Relaxed structures from a DFT study of one NH3 molecule in organosilicate glass (SiCOH) with two methyl groups to three Si (modelled as Si27C18O45H54)

They can include metastable forms, forms that only their symmetry keeps from distorting, and reference structures, such as a clean host or a free molecule. Many lattices were held, and may come from another functional. Learned potentials proposed many of the starting structures, and made any amorphous part.

A cell of the film with one added NH3 (18 C, 57 H, 1 N, 45 O and 27 Si atoms), relaxed in r2SCAN+rVV10:
148
Lattice="12.579 0.0609 0.2249 0.062 11.8359 0.0011 0.2299 -0.0009 12.4264" pbc="T T T"
O 0.936 9.91 0.167
H 2.835 4.159 0.345
H 7.228 8.15 0.434
Si 2.416 9.282 0.409
O 8.187 11.079 0.379
C 6.4 8.862 0.521
O 11.803 0.183 0.607
Si 4.365 11.749 0.603
H 8.938 5.793 0.738
H 11.453 3.094 0.863
O 3.426 10.467 0.857
Si 2.137 1.922 1.098
H 5.617 8.409 1.137
O 3.611 1.247 1.203
C 2.282 3.746 1.193
H 1.295 4.218 1.231
H 5.903 6.221 1.234
C 10.877 9.366 1.179
Si 12.257 10.567 1.229
Si 6.988 10.435 1.276
H 5.417 4.523 1.37
H 10.565 6.096 1.365
H 1.873 7.099 1.441
O 5.777 11.527 1.354
H 9.946 9.813 1.53
H 9.791 4.527 1.634
C 9.612 5.605 1.581
C 5.32 5.514 1.829
H 4.269 5.804 1.769
C 2.368 8.025 1.755
H 11.108 8.495 1.801
H 2.817 4.01 2.11
H 3.374 7.773 2.103
O 1.186 1.407 2.3
O 0.153 10.813 2.547
H 8.949 1.697 2.607
H 1.822 8.426 2.616
O 7.567 10.205 2.778
O 8.415 7.734 3.05
Si 8.876 6.181 3.163
Si 0.372 0.404 3.26
O 7.575 5.255 3.522
Si 5.946 5.413 3.553
C 8.765 1.626 3.686
H 2.665 5.268 3.842
Si 8.166 9.14 3.847
H 8.356 0.63 3.874
O 11.558 1.171 3.885
H 8.005 2.371 3.942
H 10.511 9.927 3.899
O 5.284 4.121 4.279
H 0.957 5.473 4.291
O 9.938 6.056 4.4
O 5.596 6.736 4.454
O 1.262 0.129 4.587
Si 10.326 1.951 4.59
O 10.668 3.549 4.583
C 9.714 9.749 4.626
C 1.978 5.413 4.68
O 7.052 8.872 5.015
H 4.779 1.217 5.112
H 2.228 6.377 5.137
H 9.55 10.674 5.186
O 1.751 2.615 5.277
H 10.071 8.989 5.332
H 6.486 1.557 5.437
Si 10.235 4.855 5.446
Si 6.318 7.573 5.644
Si 1.477 1.125 5.843
C 5.464 1.74 5.785
Si 5.165 3.546 5.81
Si 2.158 4.067 5.919
O 10.248 1.5 6.163
O 8.919 4.512 6.328
O 3.704 3.96 6.426
O 11.459 5.291 6.414
O 7.427 6.663 6.404
H 12.167 9.16 6.457
H 7.33 11.127 6.496
H 0.673 7.76 6.615
O 6.292 4.286 6.715
O 5.205 8.028 6.712
O 2.712 0.643 6.758
O 0.155 1.079 6.758
H 5.367 1.3 6.781
Si 7.609 5.165 7.05
O 1.162 4.318 7.195
C 12.466 8.465 7.25
O 4.067 10.292 7.311
H 8.795 10.601 7.343
H 8.253 0.466 7.385
Si 11.268 1.633 7.415
C 7.937 11.276 7.396
H 11.611 7.83 7.494
Si 12.147 4.593 7.731
Si 2.913 11.29 7.846
O 11.388 3.157 7.94
H 9.028 8.135 7.887
Si 4.817 9.001 7.934
O 1.521 10.504 7.93
Si 0.507 9.362 8.462
O 10.718 0.669 8.587
O 6.127 9.518 8.736
C 7.808 5.219 8.871
O 3.845 8.198 8.93
N 9.335 8.152 8.86
Si 6.92 10.946 8.881
H 4.217 2.972 9.005
H 9.987 8.93 8.963
O 5.815 0.351 9.062
C 11.918 5.602 9.241
H 8.647 5.852 9.171
O 3.227 0.037 9.303
H 7.965 4.207 9.258
H 6.897 5.618 9.334
H 10.923 6.06 9.265
H 12.65 6.41 9.307
H 2.473 5.512 9.433
H 8.51 8.396 9.407
O 11.844 10.193 9.417
O 1.275 8.425 9.548
Si 11.367 11.675 9.852
Si 4.528 0.751 9.979
C 4.308 2.574 10.023
H 12.03 4.974 10.13
Si 2.725 7.882 10.062
H 8.258 2.084 10.306
O 7.777 10.805 10.255
C 2.668 6.068 10.356
O 12.535 0.681 10.497
H 5.149 3.08 10.508
H 3.389 2.829 10.559
H 3.63 5.727 10.755
O 10.196 11.509 10.939
H 1.889 5.807 11.081
C 8.082 1.634 11.29
Si 8.631 11.693 11.319
O 4.786 0.105 11.445
O 3.15 8.664 11.421
H 7.021 1.742 11.533
H 10.811 2.887 11.758
H 12.384 3.694 11.781
H 6.219 9.033 11.946
Si 12.677 1.272 12.009
H 8.648 2.202 12.036
O 1.684 1.423 12.117
C 11.802 2.879 12.221
H 10.946 9.025 12.576

A cell of the film (18 C, 54 H, 45 O and 27 Si atoms), relaxed in r2SCAN+rVV10:
144
Lattice="12.579 0.0609 0.2249 0.062 11.8359 0.0011 0.2299 -0.0009 12.4264" pbc="T T T"
O 0.973 9.66 0.158
H 7.387 8.231 0.3
O 8.194 11.228 0.293
O 12.015 0.09 0.402
H 2.944 4.273 0.405
C 6.525 8.899 0.4
Si 2.523 9.221 0.354
Si 4.379 11.771 0.493
H 9.039 5.924 0.689
O 3.386 10.532 0.754
Si 2.205 2.011 1.008
H 5.777 8.398 1.024
O 3.665 1.304 1.06
C 10.854 9.444 1.105
Si 12.345 10.503 1.127
H 11.623 2.984 1.234
C 2.374 3.822 1.222
H 6.029 6.143 1.152
Si 7.035 10.492 1.17
H 1.39 4.3 1.267
H 5.561 4.444 1.336
H 10.67 6.234 1.305
O 5.771 11.52 1.268
H 2.219 7.024 1.443
H 9.974 9.997 1.435
H 9.923 4.647 1.537
C 9.726 5.723 1.518
H 4.399 5.728 1.694
C 2.656 7.99 1.718
C 5.45 5.446 1.765
H 10.989 8.573 1.753
H 3.692 7.823 2.025
O 1.244 1.42 2.164
H 2.894 4.028 2.162
O 0.229 10.818 2.433
H 9.038 1.881 2.492
H 2.117 8.367 2.594
O 7.63 10.259 2.664
O 8.517 7.796 3.038
Si 0.453 0.41 3.134
Si 8.997 6.248 3.12
O 7.706 5.303 3.461
Si 6.075 5.431 3.492
C 8.859 1.714 3.561
H 8.459 0.701 3.665
O 11.642 1.187 3.763
Si 8.214 9.226 3.771
H 10.531 10.057 3.823
H 8.093 2.428 3.882
H 2.85 5.402 3.88
H 1.095 5.375 4.162
O 5.456 4.165 4.299
O 10.078 6.077 4.337
O 5.681 6.791 4.316
O 1.369 0.141 4.441
Si 10.42 1.968 4.487
O 10.795 3.56 4.553
C 2.073 5.419 4.65
C 9.743 9.867 4.557
O 7.054 8.972 4.9
H 9.57 10.787 5.122
H 5.017 1.289 5.158
O 1.963 2.594 5.184
H 2.153 6.382 5.165
H 10.114 9.108 5.255
Si 10.35 4.878 5.392
Si 6.392 7.63 5.514
H 6.7 1.659 5.572
Si 1.605 1.109 5.715
Si 5.317 3.627 5.842
C 5.657 1.829 5.862
Si 2.29 4.051 5.859
O 10.323 1.452 6.039
O 7.566 6.737 6.19
O 9.011 4.553 6.251
O 3.826 4.006 6.407
O 11.553 5.306 6.397
H 7.389 11.057 6.431
O 0.26 1.106 6.593
O 5.301 7.98 6.643
O 2.793 0.554 6.651
O 6.399 4.42 6.77
H 5.515 1.393 6.854
H 12.684 7.925 6.922
H 11.665 9.367 6.855
Si 7.745 5.304 6.957
O 1.251 4.237 7.112
O 4.089 10.191 7.242
H 8.427 0.275 7.34
Si 11.361 1.585 7.278
H 8.778 10.369 7.286
C 7.997 11.135 7.337
C 12.089 8.614 7.529
Si 12.245 4.522 7.665
Si 2.939 11.204 7.748
O 11.441 3.106 7.82
O 1.53 10.437 7.818
Si 4.869 8.923 7.874
H 11.259 8.049 7.965
O 10.852 0.57 8.422
Si 0.506 9.429 8.574
C 8.05 5.587 8.747
O 6.15 9.459 8.707
H 4.164 2.886 8.829
Si 6.953 10.883 8.816
O 5.835 0.286 8.946
H 8.846 6.324 8.892
O 3.903 8.088 8.852
H 7.147 5.978 9.227
O 3.305 11.79 9.211
H 8.338 4.663 9.259
C 12.072 5.423 9.251
H 12.585 6.387 9.257
H 2.489 5.465 9.445
H 11.018 5.583 9.496
O 1.352 8.408 9.517
O 12.089 10.38 9.731
Si 4.546 0.699 9.855
C 4.306 2.519 9.852
Si 11.431 11.848 9.856
H 12.509 4.807 10.044
Si 2.798 7.841 10.016
H 7.955 2.081 10.078
O 7.821 10.815 10.189
H 5.162 3.049 10.282
O 12.452 1.082 10.427
H 3.408 2.779 10.421
C 2.707 6.036 10.353
H 3.672 5.689 10.74
O 10.183 11.751 10.86
C 7.938 1.712 11.109
H 1.939 5.804 11.099
Si 8.605 11.807 11.213
O 4.819 0.092 11.335
O 3.272 8.642 11.351
H 6.912 1.788 11.482
H 8.559 2.376 11.719
H 6.326 9.052 11.83
Si 12.708 1.404 12.003
O 1.721 1.636 12.003
H 11.966 3.77 12.074
H 10.642 2.647 12.415
H 10.896 9.094 12.511
C 11.707 2.837 12.584

A cell of the film with one added NH3 (18 C, 57 H, 1 N, 45 O and 27 Si atoms), relaxed in r2SCAN+rVV10:
148
Lattice="12.1381 -0.1756 0.0355 -0.1779 12.2876 0.3125 0.0369 0.3095 12.2571" pbc="T T T"
H 10.804 5.143 0.307
C 4.452 10.591 0.53
H 9.275 3.131 0.633
H 3.991 9.596 0.572
O 1.946 11.825 0.621
C 9.848 2.221 0.826
O 4.147 1.034 1.043
H 9.141 1.404 1.01
Si 10.681 9.316 1.005
H 5.45 10.528 0.969
O 7.12 4.552 1.084
O 4.649 6.815 1.229
Si 5.546 1.795 1.26
H 11.988 4.308 1.31
C 11.33 5.179 1.265
O 11.752 10.526 1.264
Si 0.143 6.905 1.441
H 8.302 8.914 1.375
H 8.653 10.649 1.352
Si 3.365 11.805 1.383
H 10.414 2.378 1.75
O 11.251 7.967 1.691
C 9.022 9.676 1.691
O 6.673 0.725 1.75
H 10.582 5.09 2.06
O 5.457 2.984 2.369
Si 6.556 4.189 2.589
O 1.083 6.739 2.755
Si 4.959 6.799 2.806
H 9.026 9.69 2.784
O 3.137 11.46 2.955
O 5.779 5.471 3.216
O 5.863 8.094 3.188
O 6.441 10.667 3.216
O 8.653 0.021 3.321
H 8.502 2.875 3.311
O 2.178 9.058 3.347
Si 6.878 12.219 3.419
O 3.578 6.823 3.641
H 11.516 12.054 3.57
C 7.915 3.704 3.716
Si 2.103 7.484 3.747
H 8.588 4.549 3.897
H 1.553 1.196 3.968
H 11.025 10.421 4.011
H 0.12 2.225 4.099
Si 5.877 9.428 4.093
Si 2.94 10.301 4.053
H 1.734 2.933 4.244
H 10.872 6.028 4.337
O 6.29 0.56 4.384
C 11.096 11.449 4.378
C 1.127 2.057 4.494
O 4.381 9.774 4.591
H 7.522 3.385 4.687
H 10.742 7.737 4.773
Si 9.456 12.052 4.923
C 10.873 6.728 5.179
H 11.808 11.441 5.21
O 1.586 7.35 5.262
O 2.133 10.845 5.334
O 9.696 1.177 5.413
O 6.815 9.217 5.394
H 6.414 5.588 5.597
H 10.006 6.5 5.81
O 4.204 0.125 5.919
Si 5.794 0.391 5.935
O 8.776 10.913 5.871
H 10.209 4.142 6.072
Si 0.303 6.791 6.099
H 6.91 7.058 6.073
Si 1.106 1.815 6.332
N 6.819 6.091 6.387
H 5.625 2.771 6.466
O 0.636 5.244 6.489
Si 7.467 10.22 6.526
H 3.735 5.511 6.686
Si 2.688 11.603 6.681
O 1.748 0.399 6.801
Si 10.149 1.838 6.835
C 6.129 1.907 6.913
C 9.728 3.621 6.906
H 8.661 3.855 6.875
O 6.373 11.377 6.887
O 11.751 1.659 7.003
H 7.196 2.12 6.998
O 1.972 3.012 7.023
H 6.102 6.099 7.112
O 0.21 7.702 7.436
Si 1.666 4.521 7.53
C 3.253 5.451 7.668
H 8.494 8.344 7.665
H 3.753 9.666 7.719
H 10.142 4.044 7.829
H 5.731 1.781 7.927
O 9.393 1.005 8.011
H 3.083 6.472 8.025
C 7.889 9.2 7.982
C 3.024 10.418 8.038
H 2.108 9.902 8.34
H 3.941 4.955 8.362
H 6.974 8.813 8.442
H 8.45 9.758 8.736
O 0.869 4.447 8.947
H 9.75 6.84 8.944
H 3.422 10.933 8.919
Si 12.046 7.716 9.045
O 11.768 9.309 9.266
Si 9.433 0.373 9.498
H 7.212 4.175 9.576
H 10.859 5.644 9.632
C 10.609 6.71 9.611
H 6.971 11.767 9.65
O 1.269 7.495 9.812
O 10.094 11.262 9.755
H 2.121 1.774 10.005
H 3.367 3.026 10.156
H 6.383 7.657 10.153
H 7.185 0.993 10.265
H 8.093 5.475 10.384
Si 11.231 10.316 10.396
C 7.538 12.34 10.393
O 10.191 1.404 10.492
Si 1.141 3.976 10.479
C 7.711 4.457 10.512
C 2.42 2.663 10.572
H 8.566 3.788 10.643
H 10.299 7.018 10.616
O 0.297 11.408 10.969
O 11.845 3.343 11.132
Si 1.868 6.89 11.178
O 3.451 7.208 11.182
C 6.205 7.916 11.202
O 1.627 5.298 11.301
H 5.964 8.981 11.256
H 7.54 11.773 11.332
H 2.611 2.365 11.607
O 5.211 5.287 11.622
O 10.607 9.45 11.632
Si 11.019 2.073 11.713
H 7.145 7.754 11.743
H 4.589 11.173 11.73
Si 6.522 4.354 11.906
Si 4.864 6.863 11.89
O 6.048 2.797 12.119
O 12.104 1.01 12.291
O 1.14 7.6 12.437
Si 0.443 12.008 12.479

A cell of the film with one added NH3 (18 C, 57 H, 1 N, 45 O and 27 Si atoms), relaxed in r2SCAN+rVV10:
148
Lattice="12.1381 -0.1756 0.0355 -0.1779 12.2876 0.3125 0.0369 0.3095 12.2571" pbc="T T T"
O 12.059 0.657 0.176
O 1.173 7.193 0.193
H 10.833 5.121 0.357
C 4.41 10.552 0.446
Si 0.358 11.637 0.4
H 3.966 9.549 0.485
H 9.308 3.154 0.623
C 9.848 2.231 0.843
H 5.433 10.489 0.826
O 1.889 11.727 0.837
H 9.114 1.433 1.002
O 4.131 0.955 1.092
O 7.165 4.418 1.079
Si 10.711 9.173 1.169
Si 5.546 1.694 1.281
H 12.032 4.222 1.286
C 11.398 5.111 1.294
O 4.684 6.64 1.261
O 11.653 10.487 1.42
Si 3.383 11.712 1.435
Si 0.261 6.802 1.487
H 8.547 10.265 1.495
H 8.411 8.507 1.633
O 6.656 0.6 1.755
H 10.38 2.38 1.787
O 11.43 7.888 1.838
C 9.04 9.369 1.883
H 10.682 5.012 2.117
O 5.499 2.877 2.396
Si 6.63 4.056 2.597
O 1.23 6.567 2.77
Si 5.05 6.649 2.827
H 9.066 9.45 2.974
O 3.335 11.301 3.004
O 5.899 5.347 3.24
O 5.942 7.96 3.159
O 6.456 10.522 3.178
H 8.521 2.655 3.328
O 2.317 8.902 3.324
H 11.766 -0.062 3.372
Si 6.851 12.076 3.417
H 0.074 2.434 3.457
H 1.483 3.491 3.632
O 8.446 12.206 3.644
C 8.002 3.543 3.696
O 3.694 6.662 3.706
H 8.734 4.353 3.795
Si 2.229 7.34 3.765
H 11.158 10.538 3.935
C 0.594 3.108 4.145
Si 5.97 9.273 4.091
Si 3.068 10.13 4.073
O 6.219 0.356 4.386
H 12.077 3.784 4.389
H 10.955 6.161 4.397
C 11.142 11.527 4.398
H 7.623 3.313 4.697
O 4.483 9.582 4.655
H 10.847 7.872 4.824
Si 9.453 11.996 4.92
C 10.966 6.864 5.236
O 1.962 0.937 5.337
O 1.7 7.264 5.282
O 6.96 9.08 5.346
O 2.204 10.668 5.316
H 11.79 11.483 5.278
O 9.604 1.119 5.426
Si 1.073 2.238 5.698
H 10.093 6.654 5.865
O 8.866 10.809 5.864
Si 5.818 0.187 5.965
H 10.131 4.107 6.16
Si 0.385 6.908 6.171
Si 2.466 11.921 6.336
H 5.715 2.588 6.4
O 4.068 12.154 6.424
Si 7.576 10.06 6.51
O 11.911 1.595 6.604
O 1.988 3.184 6.658
O 0.578 5.395 6.73
Si 10.3 1.734 6.766
H 3.768 5.627 6.821
C 6.2 1.732 6.882
H 7.277 1.912 6.922
O 6.461 11.199 6.887
C 9.813 3.492 7.007
H 8.732 3.611 7.128
H 4.027 8.568 7.234
O 0.361 7.932 7.431
Si 1.703 4.522 7.532
H 8.895 8.402 7.661
C 3.288 5.42 7.784
H 5.824 1.668 7.909
H 10.304 3.886 7.903
C 8.055 9.043 7.948
H 0.666 11.382 7.889
O 9.809 0.824 8.013
C 1.74 11.57 7.98
N 4.518 8.796 8.099
H 4.693 9.801 8.061
H 7.206 8.418 8.239
H 3.144 6.373 8.299
H 3.985 4.821 8.382
H 2.191 10.688 8.444
H 1.872 12.422 8.656
H 8.372 9.646 8.803
O 0.985 4.113 8.931
H 9.902 6.762 8.884
H 3.857 8.634 8.86
Si 0.02 7.927 9.015
H 11.099 5.552 9.384
O 11.764 9.282 9.411
Si 9.543 0.332 9.527
C 10.792 6.596 9.499
H 7.046 11.884 9.485
H 7.228 4.095 9.574
O 1.382 7.52 9.815
C 7.747 0.222 9.904
H 7.278 1.211 9.908
O 10.029 11.143 10.012
H 6.296 7.826 10.189
H 2.233 1.626 10.306
H 3.474 2.894 10.364
H 8.211 5.284 10.432
O 10.268 1.364 10.543
Si 1.231 3.852 10.514
C 7.752 4.293 10.516
H 10.502 6.759 10.544
H 8.551 3.553 10.617
Si 11.213 10.22 10.587
C 2.514 2.571 10.783
O 0.267 11.335 11.15
O 11.932 3.275 11.198
O 1.686 5.254 11.202
Si 1.947 6.843 11.17
O 3.53 7.149 11.201
H 7.417 12.075 11.211
C 6.271 7.865 11.283
O 5.277 5.202 11.594
H 6.104 8.907 11.574
H 7.252 7.564 11.667
H 4.479 11.17 11.652
Si 11.06 2.038 11.784
H 2.672 2.377 11.846
O 10.649 9.288 11.799
Si 6.553 4.231 11.906
Si 4.938 6.771 11.914
O 6.033 2.69 12.132

A cell of the film with one added NH3 (18 C, 57 H, 1 N, 45 O and 27 Si atoms), relaxed in r2SCAN+rVV10:
148
Lattice="12.1381 -0.1756 0.0355 -0.1779 12.2876 0.3125 0.0369 0.3095 12.2571" pbc="T T T"
H 10.77 5.268 0.258
H 3.888 9.605 0.612
C 4.37 10.589 0.557
H 9.28 3.164 0.706
O 1.889 11.882 0.699
C 9.878 2.262 0.858
H 2.522 4.06 0.894
Si 10.653 9.377 0.977
H 5.372 10.508 0.985
O 4.136 1.048 1.06
H 9.199 1.43 1.072
O 7.082 4.566 1.13
C 11.287 5.284 1.221
O 11.638 10.656 1.233
Si 5.549 1.786 1.279
H 11.929 4.399 1.276
O 4.558 6.783 1.258
H 8.308 8.817 1.332
H 8.531 10.573 1.272
Si 0.14 6.978 1.419
Si 3.325 11.829 1.423
C 8.966 9.637 1.636
H 10.501 2.422 1.745
N 2.087 3.639 1.714
O 11.299 8.077 1.692
O 6.666 0.704 1.754
H 2.681 2.86 1.992
H 10.526 5.216 2.007
O 5.454 2.955 2.408
H 2.153 4.333 2.459
Si 6.519 4.19 2.632
O 1.072 6.782 2.74
H 8.958 9.674 2.728
Si 4.905 6.786 2.829
O 3.136 11.504 3.005
O 5.708 5.453 3.245
O 5.822 8.08 3.175
O 6.432 10.638 3.201
O 8.665 -0.028 3.29
H 8.466 2.882 3.37
O 2.171 9.103 3.36
Si 6.885 12.183 3.41
H 11.522 11.946 3.532
O 3.534 6.84 3.68
C 7.884 3.724 3.759
Si 2.071 7.53 3.753
H 8.565 4.569 3.912
H 1.102 1.079 3.981
H 10.995 10.33 3.984
Si 5.868 9.406 4.091
Si 2.942 10.329 4.089
H 0.818 2.819 4.165
H 2.45 2.16 4.335
H 10.846 6.019 4.317
C 11.095 11.357 4.348
O 6.323 0.516 4.394
C 1.391 1.966 4.546
O 4.383 9.78 4.605
H 7.489 3.429 4.735
H 10.694 7.726 4.758
Si 9.47 11.999 4.89
C 10.837 6.717 5.16
H 11.807 11.334 5.178
O 1.526 7.412 5.259
O 9.736 1.13 5.367
O 6.816 9.184 5.379
O 2.149 10.857 5.387
H 9.973 6.48 5.791
O 4.244 0.114 5.95
Si 5.838 0.353 5.949
H 10.216 4.105 5.948
O 8.781 10.881 5.852
Si 0.266 6.798 6.087
Si 1.197 1.786 6.368
O 0.641 5.251 6.436
H 5.725 2.74 6.463
Si 7.482 10.171 6.511
H 3.753 5.534 6.71
Si 2.739 11.587 6.738
Si 10.205 1.809 6.772
C 9.783 3.597 6.813
H 8.706 3.785 6.822
O 1.829 0.392 6.918
O 11.802 1.621 6.932
C 6.203 1.867 6.921
O 6.396 11.327 6.901
H 7.275 2.048 7.013
O 1.985 3.034 7.06
O 0.144 7.683 7.437
Si 1.656 4.555 7.514
H 8.675 8.391 7.614
H 10.221 4.045 7.713
C 3.227 5.504 7.67
H 3.811 9.617 7.707
H 5.793 1.758 7.931
C 7.958 9.147 7.949
O 9.439 1.025 7.972
H 3.034 6.536 7.984
C 3.104 10.374 8.063
H 3.894 5.047 8.411
H 7.086 8.631 8.36
H 2.193 9.867 8.392
H 8.431 9.732 8.742
O 0.821 4.511 8.911
H 3.543 10.871 8.935
Si 12.032 7.76 9.046
H 9.715 6.957 9.079
O 11.756 9.36 9.226
Si 9.428 0.424 9.474
H 6.995 11.752 9.549
H 7.221 4.272 9.62
H 10.826 5.7 9.65
C 10.611 6.772 9.68
O 1.278 7.582 9.792
O 10.133 11.342 9.782
H 2.053 1.839 9.967
H 7.138 0.983 10.156
H 3.305 3.078 10.171
H 6.39 7.761 10.249
C 7.522 12.344 10.305
Si 1.078 4.043 10.448
Si 11.255 10.358 10.383
O 10.093 1.504 10.484
H 8.141 5.498 10.504
C 2.344 2.716 10.556
C 7.717 4.492 10.573
H 8.543 3.783 10.686
H 10.376 7.057 10.71
O 0.348 11.405 10.969
O 11.765 3.441 11.078
O 1.595 5.367 11.249
Si 1.868 6.954 11.153
O 3.458 7.234 11.165
H 7.511 11.785 11.248
C 6.215 7.931 11.315
H 6.002 8.994 11.46
H 2.496 2.4 11.591
O 5.188 5.292 11.646
O 10.621 9.478 11.606
Si 10.98 2.152 11.68
H 7.146 7.699 11.846
H 4.497 11.162 11.754
Si 6.506 4.369 11.945
Si 4.842 6.869 11.922
O 6.043 2.807 12.146
O 12.103 1.084 12.156
O 1.158 7.658 12.425
Si 0.414 12.075 12.457

A cell of the film with one added NH3 (18 C, 57 H, 1 N, 45 O and 27 Si atoms), relaxed in r2SCAN+rVV10:
148
Lattice="12.1381 -0.1756 0.0355 -0.1779 12.2876 0.3125 0.0369 0.3095 12.2571" pbc="T T T"
O 12.021 0.664 0.075
H 10.825 5.079 0.358
C 4.457 10.652 0.519
H 4.015 9.649 0.554
H 9.243 3.115 0.652
O 1.933 11.845 0.666
C 9.808 2.202 0.856
H 5.463 10.601 0.943
H 9.094 1.394 1.046
O 7.179 4.534 1.015
Si 10.68 9.289 1.011
O 4.132 1.078 1.066
O 4.669 6.9 1.126
Si 5.533 1.847 1.248
C 11.365 5.137 1.308
O 11.767 10.48 1.284
H 12.036 4.277 1.357
Si 0.151 6.884 1.446
H 8.29 8.924 1.364
H 8.675 10.653 1.372
Si 3.367 11.84 1.404
O 11.234 7.926 1.686
C 9.024 9.668 1.696
O 6.662 0.812 1.795
H 10.373 2.364 1.78
H 10.628 5.05 2.114
O 5.439 3.078 2.31
Si 6.588 4.246 2.529
Si 5 6.879 2.698
O 1.106 6.764 2.754
H 9.021 9.662 2.789
O 3.169 11.486 2.978
Si 7.052 0.006 3.142
O 5.863 5.581 3.081
O 5.859 8.2 3.07
O 6.432 10.751 3.221
O 8.655 0.084 3.337
H 8.457 2.863 3.359
O 2.205 9.081 3.356
H 11.482 11.945 3.507
O 3.627 6.846 3.554
C 7.896 3.737 3.701
Si 2.154 7.501 3.724
H 8.603 4.558 3.866
H 0.214 1.736 4.051
H 1.982 1.81 4.052
Si 5.899 9.471 4.057
Si 2.969 10.32 4.069
H 10.962 10.36 4.061
H 4.396 3.107 4.254
O 6.307 0.613 4.444
H 1.036 3.274 4.355
H 10.961 5.927 4.363
C 11.073 11.406 4.365
C 1.078 2.194 4.537
H 10.878 7.671 4.634
O 4.41 9.79 4.603
H 7.432 3.493 4.662
H 3.971 4.611 4.701
Si 9.461 12.074 4.928
N 4.355 3.735 5.055
C 10.975 6.702 5.135
H 11.815 11.426 5.17
O 1.685 7.326 5.253
O 6.871 9.2 5.316
O 9.774 1.192 5.42
O 2.157 10.854 5.35
H 3.67 3.349 5.704
H 10.097 6.563 5.774
O 4.194 0.186 5.936
O 8.748 10.971 5.886
Si 5.802 0.374 5.988
H 10.094 4.179 6.104
Si 0.387 6.803 6.091
Si 1.101 1.881 6.357
O 0.707 5.269 6.535
Si 7.461 10.188 6.488
H 5.912 2.73 6.604
Si 2.682 11.65 6.687
O 1.71 0.434 6.76
Si 10.16 1.863 6.854
C 9.632 3.62 6.923
H 8.548 3.746 6.861
O 6.307 11.28 6.86
H 3.893 5.445 6.99
C 6.212 1.789 7.077
O 11.764 1.775 7.061
O 2.021 3.031 7.069
H 7.274 1.811 7.325
O 0.251 7.751 7.399
Si 1.689 4.532 7.612
H 8.799 8.519 7.584
H 3.753 9.758 7.812
H 9.983 4.061 7.864
C 3.26 5.456 7.883
C 7.956 9.143 7.904
O 9.431 0.995 8.019
H 5.654 1.687 8.017
H 3.054 6.498 8.149
C 3 10.506 8.084
H 7.137 8.483 8.199
H 2.083 9.986 8.373
H 3.837 5.012 8.703
H 8.281 9.719 8.773
H 9.717 6.897 8.888
O 0.811 4.4 8.975
Si 12.046 7.718 9.009
H 3.36 11.056 8.96
O 11.798 9.306 9.279
Si 9.435 0.344 9.499
H 7.193 4.124 9.521
H 10.827 5.644 9.477
C 10.589 6.712 9.522
H 6.971 11.75 9.579
O 1.229 7.433 9.798
O 10.113 11.245 9.755
H 2.052 1.719 10.043
H 6.242 7.673 9.964
H 3.309 2.964 10.147
H 7.178 0.936 10.252
H 8.111 5.42 10.302
C 7.711 4.411 10.444
Si 11.245 10.305 10.409
C 7.531 12.289 10.35
O 10.152 1.369 10.528
Si 1.094 3.933 10.506
C 2.369 2.614 10.59
H 8.555 3.727 10.578
H 10.307 6.962 10.551
C 6.132 7.951 11.016
O 0.304 11.399 10.995
O 3.418 7.157 11.125
H 5.854 9.008 11.06
O 11.802 3.308 11.168
Si 1.839 6.845 11.166
O 1.594 5.255 11.318
H 7.52 11.685 11.265
H 7.11 7.836 11.497
H 2.581 2.331 11.624
O 5.244 5.304 11.585
O 10.61 9.435 11.636
H 4.572 11.252 11.722
Si 10.976 2.039 11.751
Si 4.861 6.879 11.8
Si 6.541 4.348 11.855
O 6.034 2.801 12.084
O 1.129 7.572 12.426
Si 0.436 11.991 12.511
